Relaxed surfaces of Ta2Se (P4/nmm)

Miller indices refer to the conventional cell with roughly a = 3.4 Å, c = 9.8 Å. A slab's termination, or an adsorbate's site, needn't be the most stable one. Unless it was free, the lattice is the bulk crystal's, which may come from another functional.

A (112) slab (10 Se and 20 Ta atoms), relaxed in r2SCAN+D4:
30
Lattice="4.7666 0 0 0 11.1507 0 0 0 26.5992" pbc="T T F"
Se 0 5.01 7.246
Ta 2.383 5.606 8.191
Ta 0 7.061 8.893
Se 2.383 3.32 9.491
Ta 2.383 8.274 9.515
Ta 0 4.454 10.058
Se 2.383 10.812 10.165
Ta 0 9.708 10.289
Ta 2.383 5.882 10.879
Se 0 2.282 11.622
Ta 0 7.33 11.616
Ta 2.383 3.333 12.182
Ta 2.383 8.861 12.287
Ta 0 4.833 12.934
Se 0 9.952 12.889
Se 2.383 1.142 13.71
Ta 2.383 6.261 13.665
Ta 0 2.234 14.312
Ta 0 7.762 14.417
Ta 2.383 3.764 14.983
Se 2.383 8.812 14.978
Ta 0 5.212 15.721
Ta 2.383 1.386 16.31
Se 0 0.282 16.435
Ta 2.383 6.64 16.541
Ta 0 2.82 17.085
Se 0 7.775 17.109
Ta 2.383 4.033 17.706
Ta 0 5.488 18.408
Se 2.383 6.085 19.354

A (111) slab (10 Se and 20 Ta atoms), relaxed in r2SCAN+D4:
30
Lattice="4.7666 0 0 2.3833 10.3584 0 0 0 25.8358" pbc="T T F"
Se 4.767 5.984 7.127
Ta 2.383 6.776 7.921
Ta 4.767 8.356 8.276
Ta 2.383 9.683 8.615
Se 4.767 1.951 8.712
Ta 2.383 0.895 9.042
Se 2.383 4.834 9.681
Ta 4.767 6.078 9.973
Ta 2.383 7.666 10.478
Ta 4.767 9.239 10.875
Ta 4.767 0.504 11.204
Se 2.383 1.694 11.524
Se 4.767 4.346 12.004
Ta 2.383 5.49 12.295
Ta 4.767 7.113 12.724
Ta 2.383 8.668 13.112
Ta 4.767 10.292 13.541
Se 4.767 1.077 13.832
Se 2.383 3.729 14.312
Ta 4.767 4.919 14.631
Ta 2.383 6.543 14.961
Ta 4.767 8.115 15.358
Ta 2.383 9.703 15.863
Se 2.383 0.589 16.155
Ta 2.383 4.528 16.793
Se 4.767 3.472 17.124
Ta 4.767 6.098 17.221
Ta 2.383 7.425 17.56
Ta 4.767 9.006 17.915
Se 2.383 9.797 18.708

A (221) slab (18 Se and 36 Ta atoms), relaxed in r2SCAN+D4:
54
Lattice="4.7666 0 0 2.3833 20.3014 0 0 0 25.2134" pbc="T T F"
Se 4.767 6.526 7.041
Ta 2.383 7.397 7.749
Ta 4.767 9.004 7.937
Se 2.383 12.982 7.973
Ta 2.383 10.358 8.139
Ta 4.767 11.961 8.406
Se 4.767 16.327 8.355
Se 4.767 2.529 9.013
Ta 2.383 17.225 9.018
Ta 4.767 18.847 9.128
Ta 2.383 20.206 9.268
Ta 2.383 1.516 9.485
Se 2.383 5.656 9.708
Ta 4.767 6.923 9.861
Ta 2.383 8.548 10.203
Ta 4.767 10.154 10.433
Ta 2.383 11.809 10.597
Se 4.767 13.034 10.775
Se 2.383 15.58 11.046
Ta 4.767 16.791 11.149
Ta 2.383 18.473 11.4
Ta 4.767 20.119 11.567
Ta 4.767 1.51 11.669
Se 2.383 2.709 11.81
Se 4.767 5.418 12.063
Ta 2.383 6.578 12.243
Ta 4.767 8.24 12.495
Ta 2.383 9.823 12.719
Ta 4.767 11.485 12.971
Se 2.383 12.646 13.151
Se 4.767 15.354 13.404
Ta 2.383 16.553 13.545
Ta 4.767 18.246 13.646
Ta 2.383 19.892 13.813
Ta 2.383 1.272 14.065
Se 4.767 2.483 14.167
Se 2.383 5.029 14.439
Ta 4.767 6.254 14.616
Ta 2.383 7.909 14.78
Ta 4.767 9.515 15.011
Ta 2.383 11.14 15.352
Se 4.767 12.407 15.505
Ta 4.767 16.547 15.729
Ta 2.383 18.158 15.946
Ta 4.767 19.517 16.086
Ta 4.767 0.839 16.196
Se 2.383 15.534 16.201
Ta 2.383 6.102 16.808
Se 2.383 1.736 16.858
Ta 4.767 7.705 17.075
Se 4.767 5.081 17.24
Ta 2.383 9.059 17.276
Ta 4.767 10.666 17.464
Se 2.383 11.537 18.173

A (113) slab (12 Se and 24 Ta atoms), relaxed in r2SCAN+D4 with the first 16 atoms held:
36
Lattice="4.7666 0 0 2.3833 12.3588 0 0 0 28.7895" pbc="T T F"
Ta 4.767 5.398 11.92
Ta 2.383 1.445 12.039
Ta 2.383 6.726 12.863
Ta 4.767 2.774 12.981
Se 4.767 11.437 13.282
Se 4.767 7.715 13.564
Ta 2.383 4.019 13.864
Ta 4.767 0.067 13.983
Ta 4.767 5.347 14.807
Ta 2.383 1.395 14.925
Se 2.383 10.058 15.226
Se 2.383 6.336 15.508
Ta 4.767 2.64 15.808
Ta 4.767 11.046 15.927
Ta 2.383 3.969 16.751
Ta 4.767 0.016 16.869
Se 4.767 3.638 7.279
Ta 2.383 4.107 8.316
Ta 4.767 5.474 9.178
Se 2.383 1.691 9.349
Ta 4.767 2.785 9.957
Ta 2.383 6.586 9.981
Ta 2.383 4.059 11.031
Ta 4.767 7.889 10.957
Se 2.383 8.981 11.103
Se 4.767 0.484 11.331
Se 4.767 4.93 17.459
Se 4.767 8.792 17.686
Ta 2.383 1.355 17.758
Ta 2.383 9.884 17.832
Ta 4.767 2.629 18.832
Ta 4.767 11.187 18.809
Se 2.383 3.723 19.44
Ta 2.383 12.299 19.611
Ta 2.383 1.307 20.474
Se 4.767 1.776 21.51

A (113) slab (18 Se and 36 Ta atoms), relaxed in r2SCAN+D4 with the first 16 atoms held:
54
Lattice="4.7666 0 0 2.3833 12.3588 0 0 0 34.6214" pbc="T T F"
Ta 2.383 1.395 14.925
Se 2.383 10.058 15.226
Se 2.383 6.336 15.508
Ta 4.767 2.64 15.808
Ta 4.767 11.046 15.927
Ta 2.383 3.969 16.751
Ta 4.767 0.016 16.869
Se 4.767 8.679 17.17
Se 4.767 4.957 17.452
Ta 2.383 1.261 17.752
Ta 2.383 9.668 17.871
Ta 4.767 2.59 18.695
Ta 4.767 10.996 18.813
Se 2.383 7.301 19.114
Se 2.383 3.578 19.395
Ta 2.383 12.241 19.696
Se 4.767 3.737 7.356
Ta 2.383 4.202 8.39
Se 2.383 1.749 9.342
Ta 4.767 5.541 9.286
Ta 4.767 2.814 10.014
Ta 2.383 6.66 10.087
Ta 2.383 4.092 11.084
Ta 4.767 7.95 11.061
Se 2.383 9.081 11.144
Se 4.767 0.455 11.31
Ta 2.383 1.437 11.992
Ta 4.767 5.402 12.018
Ta 2.383 6.849 12.874
Ta 4.767 2.753 12.99
Se 4.767 11.437 13.274
Se 4.767 7.808 13.67
Ta 2.383 4.018 13.89
Ta 4.767 0.076 13.973
Ta 4.767 5.398 14.803
Ta 4.767 8.238 19.819
Ta 2.383 1.201 20.649
Ta 2.383 9.619 20.731
Se 4.767 5.828 20.952
Se 4.767 2.199 21.348
Ta 4.767 10.883 21.631
Ta 2.383 6.787 21.747
Ta 4.767 8.234 22.603
Ta 2.383 12.199 22.63
Se 2.383 0.822 23.311
Se 2.383 4.555 23.478
Ta 2.383 9.544 23.537
Ta 4.767 5.687 23.561
Ta 2.383 6.977 24.534
Ta 4.767 10.822 24.607
Ta 4.767 8.095 25.335
Se 2.383 11.887 25.279
Ta 2.383 9.434 26.231
Se 4.767 9.899 27.266

A (110) slab (10 Se and 20 Ta atoms), relaxed in r2SCAN+D4:
30
Lattice="4.7666 0 0 0 10.0805 0 0 0 24.4333" pbc="T T F"
Se 0 3.273 7.076
Se 2.383 6.807 7.076
Ta 0 0.686 7.599
Ta 2.383 2.308 7.643
Ta 0 7.773 7.643
Ta 2.383 9.395 7.599
Ta 0 2.475 9.807
Se 2.383 3.724 9.837
Se 0 6.357 9.837
Ta 2.383 7.606 9.807
Ta 2.383 0.81 9.902
Ta 0 9.27 9.902
Ta 0 0.792 12.217
Ta 2.383 2.465 12.217
Se 0 3.631 12.217
Se 2.383 6.45 12.217
Ta 0 7.616 12.217
Ta 2.383 9.289 12.217
Ta 2.383 0.81 14.531
Ta 0 9.27 14.531
Ta 0 2.475 14.626
Se 2.383 3.724 14.596
Se 0 6.357 14.596
Ta 2.383 7.606 14.626
Ta 0 0.686 16.834
Ta 2.383 2.308 16.79
Ta 0 7.773 16.79
Ta 2.383 9.395 16.834
Se 0 3.273 17.357
Se 2.383 6.807 17.357

A (102) slab (10 Se and 20 Ta atoms), relaxed in r2SCAN+D4:
30
Lattice="3.3705 0 0 0 12.1268 0 0 0 28.3564" pbc="T T F"
Se 0.843 8.616 7.029
Ta 2.528 6.483 7.627
Ta 0.843 4.249 8.146
Se 2.528 2.206 8.565
Ta 2.528 8.619 9.103
Ta 0.843 6.59 9.955
Ta 2.528 4.448 10.349
Ta 0.843 2.18 10.716
Se 0.843 9.108 11.164
Se 2.528 0.245 11.38
Ta 2.528 7.23 12.163
Ta 0.843 4.832 12.599
Ta 2.528 2.584 13.053
Ta 0.843 0.275 13.484
Se 0.843 7.228 14.204
Se 2.528 10.416 14.152
Ta 2.528 5.243 14.872
Ta 0.843 2.933 15.304
Ta 2.528 0.685 15.758
Ta 0.843 10.415 16.194
Se 0.843 5.273 16.976
Se 2.528 8.536 17.193
Ta 2.528 3.338 17.64
Ta 0.843 1.07 18.007
Ta 2.528 11.055 18.401
Ta 0.843 9.025 19.254
Se 0.843 3.311 19.791
Ta 2.528 1.269 20.211
Ta 0.843 11.162 20.73
Se 2.528 9.028 21.328

A (101) slab (10 Se and 20 Ta atoms), relaxed in r2SCAN+D4:
30
Lattice="3.3705 0 0 0 10.6291 0 0 0 30.1957" pbc="T T F"
Se 0.843 0.506 6.64
Ta 2.528 9.241 7.778
Ta 2.528 1.066 8.641
Ta 0.843 7.228 8.874
Se 2.528 5.383 9.82
Ta 0.843 9.967 9.995
Se 0.843 2.094 10.494
Ta 2.528 8.011 10.952
Ta 0.843 5.926 11.917
Ta 2.528 0.535 11.951
Ta 0.843 8.986 13.018
Se 2.528 4.245 13.083
Se 0.843 1.088 13.903
Ta 2.528 6.95 14.059
Ta 0.843 4.839 15.085
Ta 2.528 10.006 15.11
Ta 0.843 7.896 16.137
Se 2.528 3.128 16.293
Se 0.843 10.6 17.113
Ta 2.528 5.859 17.178
Ta 0.843 3.681 18.245
Ta 2.528 8.919 18.279
Ta 0.843 6.834 19.244
Se 2.528 2.122 19.702
Ta 2.528 4.879 20.201
Se 0.843 9.462 20.375
Ta 2.528 7.617 21.321
Ta 0.843 3.15 21.555
Ta 0.843 5.605 22.418
Se 2.528 3.711 23.555

A (213) slab (16 Se and 32 Ta atoms), relaxed in r2SCAN+D4:
48
Lattice="7.5367 0 0 -1.5073 11.0483 0 0 0 25.8394" pbc="T T F"
Se 2.646 2.097 7.494
Se 1.953 6.593 7.514
Ta 4.737 3.834 7.749
Ta -0.436 5.44 7.799
Ta 4.737 1.332 8.931
Ta 7.12 2.865 8.862
Ta 4.158 6.222 8.9
Se 6.364 7.69 8.945
Ta 1.965 4.324 9.006
Se 7.217 0.346 9.637
Ta 1.131 6.971 10.143
Ta 1.988 1.676 10.208
Ta 6.432 5.155 10.309
Se 3.372 8.404 10.266
Ta 4.219 3.447 10.407
Se 4.154 0.77 11.377
Ta 6.434 2.169 11.596
Ta 1.163 4.006 11.622
Ta 3.388 5.807 11.577
Ta 5.63 7.644 11.565
Se 0.349 9.026 11.643
Se 1.146 1.383 12.76
Ta 2.605 8.307 12.809
Ta 0.372 6.421 12.88
Ta 3.424 2.798 13.03
Ta 5.657 4.684 12.96
Se 4.884 9.722 13.079
Se 5.681 2.079 14.196
Ta 4.867 7.099 14.218
Ta -0.405 8.936 14.243
Ta 0.399 3.461 14.275
Ta 2.641 5.298 14.262
Se 1.876 10.335 14.463
Ta 1.811 7.658 15.433
Ta -0.403 5.95 15.531
Se 2.657 2.701 15.573
Ta 4.041 9.429 15.631
Ta 4.898 4.134 15.696
Se -1.187 10.759 16.203
Ta 4.065 6.781 16.834
Se -0.334 3.415 16.895
Ta 1.871 4.883 16.94
Ta 1.292 9.773 16.908
Ta -1.09 8.24 16.977
Ta 6.466 5.665 18.041
Ta 1.293 7.271 18.09
Se 4.076 4.512 18.325
Se 3.384 9.008 18.345

A (211) slab (14 Se and 28 Ta atoms), relaxed in r2SCAN+D4:
42
Lattice="7.5367 0 0 -3.0147 10.1926 0 0 0 25.0149" pbc="T T F"
Se 4.134 9.545 7.078
Ta 1.726 0.924 7.799
Ta -1.294 8.416 8.227
Ta 4.091 2.471 8.295
Se -1.066 3.663 8.36
Ta 1.091 9.897 8.595
Se 1.172 7.247 8.659
Ta 6.496 1.064 9.151
Ta 1.155 2.923 9.572
Ta 3.472 8.38 9.566
Se 3.372 4.342 9.996
Ta -1.81 10.006 10.247
Se -1.893 7.143 10.401
Ta 3.414 1.497 10.617
Ta 5.639 3.293 11.023
Ta 0.387 8.415 11.03
Se 0.352 4.588 11.536
Ta 5.668 0.005 11.571
Se 2.632 7.358 11.934
Ta 0.355 1.748 12
Ta 2.634 3.589 12.456
Ta 4.903 8.61 12.559
Ta 2.66 0.258 13.015
Se 4.904 4.841 13.081
Ta 4.883 2.001 13.444
Se -0.352 7.61 13.479
Ta -0.387 3.784 13.985
Ta 1.898 8.906 13.992
Ta 7.138 0.509 14.398
Se 1.893 5.056 14.614
Ta 1.81 2.193 14.768
Se 4.165 7.857 15.019
Ta 4.065 3.819 15.449
Ta -1.155 9.276 15.443
Ta 4.055 0.943 15.864
Ta 6.445 2.302 16.419
Se -1.172 4.952 16.356
Se 1.066 8.536 16.655
Ta 3.445 9.728 16.72
Ta 1.294 3.783 16.788
Ta 1.289 1.082 17.216
Se 3.402 2.654 17.936
